Relaxed point defects in Sc2TiO5 (Cmc21)

Each is one defect in a periodic cell, named by the atoms that it adds and removes. Nearby atoms may have rearranged, and its site needn't be the most stable one. Unless it was free, the lattice is the bulk crystal's, which may come from another functional.

Ti in place of one O atom (O49Sc20Ti11, charge -2), loosely relaxed in r2SCAN:
80
Lattice="0 -10.1408 0 0 0 10.2424 -9.6099 -5.0704 0" pbc="T T T"
Sc -7.688 -8.787 0.011
Sc -3.842 -8.797 0.013
Sc -0.006 -8.814 0.034
Sc -5.775 -3.724 0.019
Sc -1.93 -3.709 0.016
Ti -3.85 -11.559 1.277
Ti -7.697 -11.54 1.259
Ti -9.607 -6.503 1.264
Ti -5.759 -6.49 1.266
Ti -1.909 -6.467 1.251
O -5.776 -12.065 1.373
O -7.688 -6.991 1.362
O -3.838 -6.998 1.371
O -0.004 -6.992 1.37
O -1.92 -1.922 1.363
O -7.697 -9.78 1.87
O -3.85 -9.792 1.878
O -0.014 -9.794 1.897
O -5.771 -4.724 1.875
O -1.936 -4.71 1.872
O -5.778 -7.432 3.131
O -3.834 -2.374 3.139
O -0.001 -2.354 3.142
O -7.705 -12.502 3.172
Sc -7.697 -8.208 3.199
Sc -3.865 -8.23 3.194
Sc -0.005 -8.237 3.162
O -1.912 -7.436 3.175
Sc -5.751 -3.163 3.194
Sc -1.907 -3.141 3.203
O -7.589 -9.618 4.633
O -1.905 -4.551 4.649
O -3.819 -9.622 4.661
O -0.001 -9.478 4.69
O -5.789 -4.554 4.66
O -5.713 -12.193 5.062
Sc -7.55 -11.548 5.051
Sc -3.818 -11.545 5.125
O -7.723 -7.082 5.084
O -3.9 -7.111 5.054
Sc -5.795 -6.473 5.126
Sc -2.056 -6.486 5.058
O -1.891 -2.011 5.088
Sc -0.002 -1.256 5.096
O -9.607 -11.805 5.333
Ti -3.832 -8.806 6.415
Ti -7.654 -8.704 6.373
Ti -5.782 -3.738 6.42
Ti -1.969 -3.631 6.383
Ti -9.607 -13.749 6.54
O -7.688 -13.318 6.496
O -5.706 -8.253 6.497
O -1.926 -8.241 6.49
O -0.006 -3.369 6.525
O -3.898 -3.181 6.491
Ti -9.606 -10.465 6.754
O -7.627 -10.588 7
O -3.836 -10.56 6.997
O -5.779 -5.493 7
O -2.001 -5.511 6.991
O -0.001 -0.458 6.985
O -7.682 -7.841 8.25
O -5.776 -12.942 8.279
Sc -3.868 -12.131 8.337
O -3.833 -7.869 8.282
Sc -5.743 -7.069 8.333
Sc -9.609 -7.015 8.327
O -1.93 -2.761 8.255
Sc -7.727 -12.185 8.367
Sc -1.88 -7.11 8.358
O -7.713 -10.71 9.763
O -3.848 -10.717 9.775
O -9.589 -5.663 9.786
O -5.748 -5.647 9.777
O -1.889 -5.636 9.766
O -7.709 -13.242 10.218
O -5.764 -8.165 10.21
O -1.91 -8.167 10.216
O -3.854 -3.093 10.211
O -0.004 -3.108 10.201

Ti in place of one O atom (O49Sc20Ti11, charge -1, atomic moments summing to 0.9 μB), loosely relaxed in r2SCAN:
80
Lattice="0 -10.1408 0 0 0 10.2424 -9.6099 -5.0704 0" pbc="T T T"
Sc -7.692 -8.778 0.013
Sc -3.859 -8.793 0.031
Sc -5.755 -3.724 0.033
Sc -1.92 -3.706 0.016
Sc -0.002 -8.8 0.093
Ti -7.703 -11.524 1.272
Ti -3.861 -11.547 1.267
Ti -9.604 -6.468 1.27
Ti -5.743 -6.476 1.273
Ti -1.909 -6.453 1.276
O -9.606 -12.051 1.371
O -5.751 -12.068 1.377
O -7.7 -6.96 1.363
O -3.856 -7.001 1.372
O -1.914 -1.887 1.366
O -7.729 -9.761 1.863
O -3.865 -9.799 1.885
O -0.001 -9.781 1.91
O -5.75 -4.725 1.884
O -1.895 -4.687 1.862
O -5.786 -7.417 3.134
O -3.824 -2.343 3.13
O -0.001 -2.324 3.125
Sc -9.607 -13.237 3.219
O -7.677 -12.504 3.151
Sc -7.703 -8.203 3.191
Sc -3.869 -8.22 3.202
O -1.931 -7.438 3.157
Sc -5.74 -3.148 3.2
Sc -1.908 -3.13 3.191
O -9.594 -14.59 4.646
O -7.566 -9.611 4.619
O -2.049 -4.537 4.618
O -3.812 -9.622 4.668
O -5.792 -4.554 4.663
O -5.721 -12.197 5.056
Sc -3.824 -11.552 5.124
Sc -7.58 -11.538 5.059
O -7.724 -7.104 5.113
O -3.885 -7.124 5.064
Sc -5.784 -6.482 5.123
Sc -2.022 -6.46 5.052
O -1.888 -2.03 5.107
Sc 0.001 -1.279 5.104
O -9.609 -11.913 5.221
Ti -7.623 -8.732 6.349
Ti -1.997 -3.654 6.349
Ti -3.837 -8.815 6.401
Ti -5.778 -3.744 6.397
O -7.664 -13.329 6.526
Ti -0.008 -8.685 6.453
O -5.72 -8.256 6.485
O -1.947 -8.259 6.528
O -3.889 -3.181 6.488
O -0.007 -3.507 6.552
Ti -9.598 -10.588 6.93
O -7.561 -10.594 6.984
O -3.854 -10.553 7.001
O -5.764 -5.485 6.998
O -2.026 -5.515 6.98
O -0.01 -0.475 6.982
O -7.688 -7.84 8.233
O -1.922 -2.766 8.233
O -5.719 -12.962 8.285
Sc -3.834 -12.131 8.342
O -3.892 -7.892 8.284
Sc -5.779 -7.055 8.341
Sc -0.002 -1.95 8.32
Sc -7.584 -12.155 8.377
Sc -2.03 -7.075 8.379
O -7.628 -10.694 9.761
O -3.853 -10.716 9.785
O -9.609 -5.638 9.797
O -5.749 -5.643 9.782
O -1.958 -5.616 9.752
O -7.707 -13.246 10.169
O -1.907 -8.174 10.167
O -5.776 -8.148 10.224
O -3.838 -3.075 10.22
O -0.001 -3.073 10.206

Ti in place of one O atom (O49Sc20Ti11, charge +4), loosely relaxed in HSE06:
80
Lattice="0 -10.1408 0 0 0 10.2424 -9.6099 -5.0704 0" pbc="T T T"
Sc -7.696 -8.764 0.002
Sc -1.912 -3.693 0.003
O -7.763 -13.13 0.062
O -1.845 -8.059 0.063
Ti -7.561 -11.572 1.241
Ti -3.822 -11.497 1.229
Ti -9.608 -6.478 1.223
Ti -2.046 -6.5 1.24
Ti -5.785 -6.426 1.227
O -5.73 -12.015 1.354
O -7.699 -7.003 1.359
O -3.879 -6.945 1.356
O -1.909 -1.932 1.359
O -3.862 -9.782 1.833
O 0 -9.803 1.794
O -5.748 -4.712 1.834
O -8.114 -9.837 1.959
O -1.497 -4.766 1.958
O -7.667 -12.538 3.032
O -1.945 -7.467 3.036
O -5.757 -7.39 3.116
O 0.001 -2.367 3.124
O -3.852 -2.32 3.112
Sc -0.001 -8.315 3.162
Sc -3.861 -8.226 3.192
Sc -7.634 -8.094 3.192
Sc -5.749 -3.155 3.193
Sc -1.975 -3.024 3.191
Ti 0.001 -5.202 3.289
O -9.609 -11.767 4.521
O -8.099 -9.657 4.484
O -1.511 -4.588 4.483
O -9.606 -14.6 4.748
O -3.824 -9.604 4.673
O -5.784 -4.533 4.674
O -5.76 -12.176 5.058
Sc -7.635 -11.577 5.125
Sc -3.855 -11.541 5.122
O -7.685 -7.166 5.082
O -3.85 -7.106 5.062
Sc -5.754 -6.471 5.121
Sc -1.974 -6.508 5.123
O -1.926 -2.097 5.081
Sc 0 -1.409 5.105
O -7.773 -13.267 6.442
Ti -3.851 -8.817 6.374
Ti -7.708 -8.748 6.423
O -1.834 -8.197 6.44
Ti -5.763 -3.748 6.374
Ti -1.905 -3.678 6.422
Ti -0.001 -8.901 6.516
O -5.767 -8.299 6.46
O -3.842 -3.227 6.461
O 0 -3.165 6.493
O -7.657 -10.5 6.904
O -1.954 -5.429 6.903
O -3.825 -10.524 6.988
O -5.788 -5.453 6.988
O -0.004 -0.438 7.03
O -5.811 -12.901 8.239
O -7.681 -7.909 8.2
O -3.797 -7.832 8.237
O -1.928 -2.837 8.2
Sc -3.869 -12.128 8.319
Sc -7.685 -12.045 8.315
O 0.001 -7.825 8.265
Sc -9.609 -7.117 8.327
Sc -5.739 -7.059 8.319
Sc -1.923 -6.974 8.314
O -7.563 -10.684 9.821
O -3.762 -10.711 9.766
O -9.608 -5.689 9.75
O -5.842 -5.64 9.765
O -2.043 -5.614 9.82
Sc 0.001 -8.865 10.141
Sc -3.838 -8.776 10.218
O -9.609 -8.139 10.168
O -5.763 -8.144 10.196
Sc -5.769 -3.706 10.219
O -3.845 -3.075 10.198

Ti in place of one O atom (O49Sc20Ti11, charge +3, atomic moments summing to 0.9 μB), loosely relaxed in HSE06:
80
Lattice="0 -10.1408 0 0 0 10.2424 -9.6099 -5.0704 0" pbc="T T T"
O -7.721 -13.155 0.008
Sc -7.705 -8.767 0.002
Ti -7.571 -11.569 1.217
Ti -3.829 -11.522 1.231
Ti -5.763 -6.451 1.222
Ti -2.025 -6.497 1.207
Ti -9.603 -6.446 1.227
O -3.893 -7.018 1.347
O -5.709 -12.069 1.352
O -7.689 -6.997 1.355
O -1.9 -1.93 1.357
O -9.602 -14.852 1.81
O -3.85 -9.804 1.839
O -5.734 -4.734 1.836
O -8.1 -9.829 1.952
O -1.444 -4.753 1.965
O -7.674 -12.517 3.05
O -1.9 -7.418 3.049
O -5.75 -7.41 3.122
O -9.597 -7.346 3.133
O -3.836 -2.338 3.116
Sc -9.595 -13.352 3.184
Sc -3.836 -8.22 3.179
Sc -7.643 -8.081 3.192
Sc -5.747 -3.157 3.182
Sc -1.939 -3.014 3.203
Ti -0.001 -5.202 3.297
O -8.079 -9.639 4.511
O -1.594 -4.568 4.55
O -9.604 -11.799 4.642
O -9.602 -14.594 4.747
O -3.82 -9.608 4.663
O -5.774 -4.54 4.666
O -5.749 -12.185 5.056
Sc -7.628 -11.571 5.135
Sc -3.844 -11.543 5.114
O -7.68 -7.148 5.084
O -3.845 -7.117 5.06
Sc -9.601 -6.458 5.11
Sc -5.746 -6.477 5.116
Sc -1.967 -6.5 5.148
O -1.912 -2.063 5.082
O -7.75 -13.277 6.447
Ti -7.711 -8.753 6.41
Ti -3.852 -8.819 6.369
O -5.769 -8.303 6.449
Ti -5.748 -3.75 6.368
Ti -1.9 -3.697 6.396
Ti -9.604 -13.95 6.508
O -9.608 -8.233 6.489
O -1.847 -8.215 6.454
O -3.83 -3.231 6.451
O -7.636 -10.498 6.912
O -1.955 -5.432 6.932
O -3.823 -10.529 6.98
O -9.595 -5.486 7.032
O -5.777 -5.458 6.982
O -5.785 -12.911 8.224
O -7.687 -7.897 8.193
O -3.817 -7.84 8.22
O -1.916 -2.819 8.205
O -9.601 -12.882 8.252
Sc -7.671 -12.064 8.316
Sc -3.848 -12.138 8.314
Sc -5.747 -7.07 8.312
Sc -1.927 -6.995 8.319
Sc 0.001 -2.026 8.331
O -7.61 -10.681 9.791
O -3.789 -10.731 9.765
O -5.815 -5.657 9.762
O -1.986 -5.6 9.787
O -0.003 -0.586 9.756
Sc -3.849 -8.794 10.214
Sc -0.002 -8.816 10.162
O -5.777 -8.164 10.176
O -9.599 -8.117 10.163
O -1.887 -8.091 10.231
Sc -5.752 -3.721 10.217
Sc -1.892 -3.69 10.239
O -3.825 -3.093 10.188

Ti in place of one O atom (O49Sc20Ti11, charge +2), loosely relaxed in HSE06:
80
Lattice="0 -10.1408 0 0 0 10.2424 -9.6099 -5.0704 0" pbc="T T T"
Sc -7.714 -8.794 0.024
Sc -1.893 -3.697 0.009
Ti -3.892 -11.526 1.229
Ti -1.922 -6.556 1.212
Ti -5.746 -6.448 1.212
Ti -0.005 -1.376 1.226
O -5.747 -12.06 1.347
Ti -7.767 -11.623 1.271
O -3.866 -7.008 1.332
O -7.682 -6.989 1.359
O -1.916 -1.937 1.359
O -3.875 -9.799 1.837
O -0.006 -9.816 1.839
O -5.718 -4.735 1.837
O -8.116 -9.783 1.97
O -1.443 -4.751 1.964
Sc -9.605 -13.291 3.143
O -7.654 -12.563 3.073
O -9.6 -7.363 3.14
O -5.744 -7.394 3.122
O -1.929 -7.415 3.052
O -3.846 -2.325 3.122
Ti -9.598 -10.254 3.225
Sc -3.846 -8.215 3.172
Sc -7.641 -8.066 3.198
Sc -5.743 -3.157 3.175
Sc -1.944 -3.006 3.203
O -8.034 -9.632 4.528
O -9.605 -11.788 4.633
O -1.64 -4.553 4.562
O -3.833 -9.601 4.661
O -0.005 -9.51 4.741
O -5.761 -4.536 4.67
O -5.752 -12.182 5.066
Sc -7.639 -11.569 5.137
Sc -3.852 -11.536 5.117
O -7.681 -7.123 5.086
O -3.845 -7.113 5.063
Sc -5.744 -6.47 5.122
Sc -1.961 -6.485 5.141
Sc -9.605 -6.441 5.099
O -1.918 -2.04 5.077
Ti -7.718 -8.765 6.397
Ti -3.851 -8.809 6.367
O -5.769 -8.3 6.445
Ti -5.754 -3.738 6.372
Ti -1.903 -3.704 6.379
O -3.833 -3.225 6.449
Ti -9.606 -13.952 6.492
O -7.751 -13.283 6.45
O -1.853 -8.211 6.452
O -0.002 -3.167 6.478
O -7.641 -10.5 6.925
O -1.954 -5.433 6.944
O -3.819 -10.52 6.981
O -9.597 -5.489 7.026
O -5.787 -5.451 6.984
O -5.78 -12.898 8.219
O -7.689 -7.898 8.191
O -3.828 -7.832 8.215
O 0 -7.818 8.25
O -1.919 -2.818 8.208
Sc -7.685 -12.074 8.34
Sc -3.844 -12.139 8.317
Sc -5.761 -7.07 8.313
Sc -1.924 -7.008 8.323
Sc -0.002 -2.036 8.331
O -7.749 -10.711 9.83
O -3.831 -10.728 9.763
O -5.794 -5.651 9.759
O -1.925 -5.626 9.817
O -0.012 -0.599 9.761
Sc -9.607 -13.883 10.187
O -7.713 -13.206 10.209
Sc -3.856 -8.79 10.22
O -5.786 -8.167 10.173
O -9.602 -8.142 10.154
O -1.902 -8.122 10.208
Sc -5.764 -3.702 10.227
O -3.827 -3.096 10.185

Ti in place of one O atom (O49Sc20Ti11, charge +1, atomic moments summing to 2.7 μB), relaxed in HSE06:
80
Lattice="0 -10.1408 0 0 0 10.2424 -9.6099 -5.0704 0" pbc="T T T"
O -7.715 -13.192 0.009
O -1.893 -8.119 0.008
Ti -9.607 -10.276 0.773
Ti -3.847 -11.494 1.271
O -7.687 -6.995 1.335
Ti -1.923 -6.649 1.349
Ti -9.607 -6.45 1.293
Ti -5.759 -6.424 1.27
O -1.918 -1.922 1.335
O -5.684 -12.047 1.382
Ti -7.684 -11.723 1.351
O -3.923 -6.98 1.383
O -7.92 -9.761 1.826
O -1.68 -4.688 1.826
O -3.848 -9.778 1.873
O -0.001 -9.804 1.872
O -5.762 -4.708 1.874
O -7.694 -12.542 3.144
O -1.911 -7.469 3.141
O -9.607 -7.389 3.13
O -5.799 -7.415 3.135
O -3.807 -2.342 3.134
Sc -7.702 -8.213 3.194
Sc -3.888 -8.203 3.221
Sc -5.718 -3.133 3.222
Sc -1.904 -3.14 3.194
Sc -9.608 -13.33 3.274
O -7.663 -9.62 4.664
O -3.83 -9.603 4.677
O 0.001 -9.643 4.704
O -5.779 -4.534 4.678
O -1.947 -4.548 4.663
O -9.608 -12.197 5.092
O -5.76 -12.177 5.078
Sc -7.684 -11.556 5.144
Sc -3.834 -11.543 5.124
O -7.689 -7.134 5.099
O -3.846 -7.106 5.078
Sc -9.607 -6.507 5.149
Sc -5.772 -6.474 5.123
Sc -1.921 -6.484 5.143
O -1.917 -2.063 5.099
Ti -7.67 -8.797 6.363
Ti -3.832 -8.79 6.38
Ti -0.001 -8.822 6.402
Ti -5.779 -3.72 6.381
Ti -1.942 -3.726 6.362
O -7.697 -13.337 6.502
O -9.607 -8.298 6.501
O -5.749 -8.264 6.5
O -1.908 -8.267 6.502
O -3.857 -3.193 6.5
O -7.668 -10.523 6.991
O -3.851 -10.507 6.992
O -9.608 -5.476 7.016
O -1.938 -5.451 6.991
O -5.758 -5.438 6.991
O -7.665 -7.809 8.241
O -1.942 -2.738 8.241
O -9.608 -12.944 8.261
O -5.805 -12.866 8.257
Sc -7.72 -12.08 8.331
Sc -3.883 -12.085 8.306
O -3.802 -7.794 8.255
Sc -9.607 -7.081 8.305
Sc -5.723 -7.015 8.305
Sc -1.886 -7.009 8.331
O -7.993 -10.653 9.78
O -3.822 -10.701 9.792
O -9.604 -5.719 9.804
O -5.78 -5.63 9.791
O -1.616 -5.584 9.782
Sc -3.827 -8.77 10.237
Sc 0 -8.841 10.201
Sc -7.574 -8.693 10.169
O -9.608 -8.278 10.217
O -5.713 -8.134 10.162
Sc -5.779 -3.699 10.237
Sc -2.031 -3.621 10.167
O -3.893 -3.066 10.164

Ti in place of one O atom (O49Sc20Ti11), relaxed in HSE06:
80
Lattice="0 -10.1408 0 0 0 10.2424 -9.6099 -5.0704 0" pbc="T T T"
Sc -7.703 -8.814 0.029
Sc -1.905 -3.743 0.026
Ti -3.917 -11.511 1.212
Ti -9.608 -6.469 1.204
Ti -5.693 -6.443 1.212
O -5.725 -12.058 1.342
Ti -7.903 -11.599 1.327
O -3.885 -6.985 1.346
Ti -1.703 -6.525 1.333
O -7.689 -6.97 1.358
O -1.924 -1.9 1.359
O -3.912 -9.786 1.834
O -5.7 -4.716 1.835
O 0 -9.862 1.872
O -8.007 -9.711 1.946
O -1.6 -4.635 1.945
O -7.653 -12.629 3.071
O -1.956 -7.564 3.069
O -5.748 -7.362 3.134
Ti -0.003 -5.076 3.15
O -3.866 -2.287 3.136
Sc -3.863 -8.215 3.159
Sc 0.001 -8.246 3.153
Sc -7.631 -8.074 3.181
Sc -5.747 -3.147 3.16
Sc -1.982 -2.998 3.178
O -0.001 -2.428 3.153
O -9.608 -11.773 4.61
O -7.925 -9.606 4.572
O -1.672 -4.534 4.568
O -9.606 -14.616 4.745
O -3.877 -9.599 4.664
O -5.731 -4.528 4.664
O -5.77 -12.175 5.071
Sc -7.67 -11.555 5.099
Sc -3.867 -11.531 5.124
O -7.679 -7.088 5.084
O -3.841 -7.102 5.068
Sc -5.744 -6.461 5.123
Sc -1.939 -6.484 5.096
O -1.933 -2.019 5.083
Sc 0 -1.403 5.101
O -7.761 -13.299 6.44
Ti -7.708 -8.795 6.369
Ti -3.845 -8.791 6.366
O -1.846 -8.227 6.437
Ti -5.768 -3.721 6.366
Ti -1.905 -3.723 6.367
Ti -0.002 -8.904 6.498
O -5.758 -8.289 6.452
O -3.85 -3.217 6.452
O 0.001 -3.195 6.46
O -7.661 -10.521 6.942
O -1.952 -5.449 6.938
O -3.805 -10.509 6.985
O -5.808 -5.441 6.984
O -0.004 -0.446 7.028
O -5.781 -12.879 8.214
O -7.687 -7.886 8.201
O 0 -7.855 8.239
O -3.826 -7.807 8.214
O -1.92 -2.816 8.199
Sc -3.837 -12.135 8.319
Sc -9.608 -7.136 8.333
Sc -5.77 -7.064 8.32
Sc -7.703 -12.085 8.362
Sc -1.904 -7.011 8.363
O -7.846 -10.719 9.818
O -3.841 -10.704 9.751
O -5.765 -5.633 9.752
O -1.759 -5.648 9.819
O -0.001 -0.618 9.755
O -7.714 -13.231 10.187
Sc -3.825 -8.752 10.239
Sc -0.001 -8.821 10.216
O -9.609 -8.161 10.159
O -5.779 -8.158 10.166
O -1.894 -8.156 10.19
Sc -5.781 -3.682 10.238
O -3.828 -3.091 10.163

One Sc vacancy (O50Sc19Ti10, charge -1), loosely relaxed in r2SCAN:
79
Lattice="0 -10.1408 0 0 0 10.2424 -9.6099 -5.0704 0" pbc="T T T"
O -7.695 -13.184 0.016
Sc -3.852 -8.734 0.01
O -1.913 -8.112 0.017
Sc -5.758 -3.664 0.011
Sc 0 -8.683 0.287
O -9.608 -11.856 1.246
Ti -3.854 -11.494 1.237
Ti -9.606 -6.594 1.197
Ti -5.75 -6.425 1.237
O -5.705 -12.03 1.32
O -7.681 -6.985 1.341
O -3.902 -6.959 1.319
O -1.926 -1.911 1.341
Ti -7.726 -11.499 1.356
Ti -1.875 -6.427 1.356
O -7.706 -9.721 1.839
O -1.903 -4.648 1.839
O -3.863 -9.76 1.867
O -5.746 -4.69 1.867
O -9.607 -14.996 2.085
O 0 -2.431 3.038
O -7.568 -12.265 3.089
O -5.76 -7.378 3.131
O -2.042 -7.193 3.089
O -3.851 -2.308 3.13
Sc -7.662 -8.198 3.187
Sc -3.836 -8.145 3.188
Sc -5.774 -3.075 3.188
Sc -1.948 -3.127 3.187
O 0 -9.851 3.528
O -7.733 -9.615 4.65
O -3.831 -9.575 4.656
O -5.782 -4.504 4.657
O -1.88 -4.543 4.65
Sc 0.001 -1.254 4.859
O -7.718 -7.061 5.027
O -1.891 -1.988 5.026
O -5.77 -12.155 5.122
Sc -7.739 -11.59 5.061
Sc -3.832 -11.518 5.111
O -3.84 -7.086 5.122
Sc -1.872 -6.519 5.061
Sc -5.778 -6.447 5.112
O -0.001 -7.244 5.3
Ti -7.733 -8.787 6.352
Ti -3.868 -8.759 6.374
Ti -5.751 -3.686 6.374
Ti -1.883 -3.714 6.352
O -5.795 -8.253 6.472
O -3.816 -3.182 6.472
O 0 -3.163 6.473
O -7.661 -13.338 6.558
Ti -0.005 -8.56 6.64
O -1.952 -8.267 6.56
O 0 -0.262 6.705
O -7.724 -10.504 6.986
O -3.863 -10.504 6.981
O -5.748 -5.431 6.982
O -1.888 -5.431 6.986
O -7.722 -7.741 8.21
O -1.886 -2.668 8.21
Sc 0.001 -1.835 8.239
O -5.742 -12.87 8.256
Sc -3.825 -12.082 8.309
O -3.866 -7.801 8.256
O 0 -7.772 8.341
Sc -5.784 -7.012 8.309
Sc -7.62 -12.049 8.381
Sc -1.989 -6.977 8.381
O -7.532 -10.669 9.777
O -3.788 -10.671 9.768
O -5.816 -5.601 9.768
O -2.071 -5.596 9.777
O -9.607 -5.539 9.855
O 0.001 -3.023 10.127
Sc -7.67 -8.764 10.2
O -5.776 -8.121 10.156
Sc -1.939 -3.691 10.2
O -3.834 -3.05 10.157

One Sc vacancy (O50Sc19Ti10, charge +1, atomic moments summing to 1.7 μB), loosely relaxed in r2SCAN:
79
Lattice="0 -10.1408 0 0 0 10.2424 -9.6099 -5.0704 0" pbc="T T T"
Sc -3.859 -8.741 0.018
Sc -0.003 -8.584 0.004
Sc -5.754 -3.675 0.021
Ti -0.001 -1.663 1.142
O 0 -6.856 1.21
O -5.728 -12.014 1.346
Ti -3.88 -11.482 1.26
O -3.884 -6.944 1.344
Ti -5.729 -6.418 1.258
Ti -7.727 -11.51 1.366
O -7.709 -6.948 1.359
Ti -1.882 -6.439 1.37
O -1.906 -1.875 1.36
O -3.853 -9.753 1.884
O -7.741 -9.726 1.862
O -5.764 -4.687 1.883
O -1.873 -4.654 1.86
O -9.579 -14.716 2.263
O -7.595 -12.32 3.098
O -5.769 -7.376 3.135
O -2.017 -7.239 3.098
O -3.844 -2.304 3.135
O -0.004 -2.264 3.101
Sc -7.66 -8.18 3.199
Sc -3.844 -8.146 3.202
Sc -5.767 -3.08 3.203
Sc -1.956 -3.109 3.199
O -9.466 -14.523 3.477
O -7.768 -9.604 4.661
O -3.807 -9.573 4.673
O -5.806 -4.502 4.675
O -1.847 -4.533 4.662
O -5.789 -12.152 5.128
Sc -7.742 -11.588 5.055
Sc -3.864 -11.513 5.125
O -7.683 -7.071 5.054
O -3.826 -7.084 5.128
Sc -1.873 -6.515 5.057
Sc -5.75 -6.441 5.126
O -1.929 -1.998 5.053
Sc 0 -1.52 5.132
O -0.004 -7.322 5.259
Ti -7.677 -8.804 6.372
Ti -3.86 -8.772 6.397
Ti -5.764 -3.699 6.4
Ti -1.942 -3.732 6.372
O -5.796 -8.269 6.487
O -3.819 -3.197 6.487
O -0.001 -3.108 6.467
O -7.673 -13.343 6.582
O -1.944 -8.275 6.584
Ti -0.01 -8.55 6.655
O -0.002 -0.271 6.758
O -7.717 -10.511 6.986
O -3.867 -10.509 6.997
O -5.752 -5.438 6.998
O -1.901 -5.439 6.987
O -7.741 -7.761 8.246
O -1.87 -2.686 8.243
O -5.717 -12.877 8.259
Sc -3.818 -12.076 8.329
O -3.894 -7.807 8.26
O -0.002 -7.701 8.334
Sc -5.794 -7.007 8.328
Sc -0.001 -1.838 8.278
Sc -7.565 -12.031 8.37
Sc -2.047 -6.958 8.372
O -7.523 -10.678 9.797
O -3.812 -10.673 9.786
O -5.794 -5.605 9.784
O -2.08 -5.606 9.795
O -0.004 -0.47 9.957
O -7.677 -13.189 10.227
Sc -7.63 -8.793 10.215
O -5.776 -8.107 10.199
O -1.935 -8.118 10.233
Sc -1.988 -3.721 10.214
O -0.004 -3.065 10.183
O -3.84 -3.035 10.198

One Sc vacancy (O50Sc19Ti10, charge +3), loosely relaxed in r2SCAN:
79
Lattice="0 -10.1408 0 0 0 10.2424 -9.6099 -5.0704 0" pbc="T T T"
O -5.854 -12.125 1.248
Ti -5.662 -6.447 1.236
Ti -3.846 -11.512 1.254
O -7.636 -7.001 1.348
O -3.754 -6.995 1.252
Ti -1.778 -6.347 1.311
O -9.533 -11.903 1.446
Ti -7.713 -11.344 1.416
O -0.65 -9.659 1.439
Ti -9.546 -6.572 1.433
O -1.911 -1.893 1.356
O -8.871 -4.717 1.688
O -3.846 -9.793 1.843
O -5.709 -4.721 1.844
O -1.802 -4.627 1.849
O -7.675 -9.638 1.862
O -7.641 -12.402 3.132
O -9.582 -7.352 3.093
O -5.683 -7.358 3.091
O -1.883 -7.351 3.091
O -3.864 -2.309 3.073
Sc -9.56 -13.175 3.198
Sc -3.782 -8.175 3.175
Sc -7.57 -8.107 3.228
Sc -5.757 -3.119 3.18
Sc -1.975 -3.089 3.209
O -3.803 -9.574 4.639
O -0.021 -9.58 4.569
O -7.613 -9.547 4.626
O -5.755 -4.511 4.641
O -1.987 -4.502 4.636
O -9.57 -12.136 5.02
O -1.905 -2.003 5.046
O -5.734 -12.153 5.055
Sc -7.631 -11.486 5.088
Sc -3.839 -11.496 5.114
O -3.801 -7.088 5.058
O -7.664 -7.042 5.06
Sc -9.603 -6.393 5.136
Sc -5.7 -6.435 5.116
Sc -1.899 -6.439 5.092
Ti -9.582 -13.769 6.35
Ti -7.621 -8.708 6.323
Ti -5.778 -3.706 6.339
Ti -1.955 -3.687 6.345
O -7.647 -13.293 6.411
Ti -3.788 -8.768 6.353
O -1.894 -8.24 6.439
O -9.594 -8.22 6.452
O -5.725 -8.226 6.469
O -3.852 -3.17 6.496
O -7.641 -10.446 6.948
O -3.836 -10.504 6.983
O -9.571 -5.392 7.011
O -5.733 -5.429 6.976
O -1.891 -5.413 6.965
O -9.554 -12.762 8.031
Sc -9.595 -7.049 8.13
Sc -7.718 -11.974 8.181
O -7.675 -7.805 8.216
O -1.9 -2.723 8.223
O -5.859 -12.902 8.347
Sc -3.871 -12.106 8.289
O -3.763 -7.809 8.27
Sc -5.707 -7.025 8.288
Sc -1.825 -6.981 8.256
O -3.81 -10.734 9.771
O -5.825 -5.637 9.765
O -1.807 -5.643 9.795
O -7.737 -10.82 9.851
O -9.569 -7.753 10.15
O -0.756 -9.154 10.185
Sc -3.869 -8.799 10.185
Sc -7.66 -8.741 10.167
O -5.758 -8.172 10.155
O -1.772 -8.238 10.207
Sc -5.636 -3.716 10.217
Sc -1.869 -3.656 10.19
O -3.79 -3.125 10.175
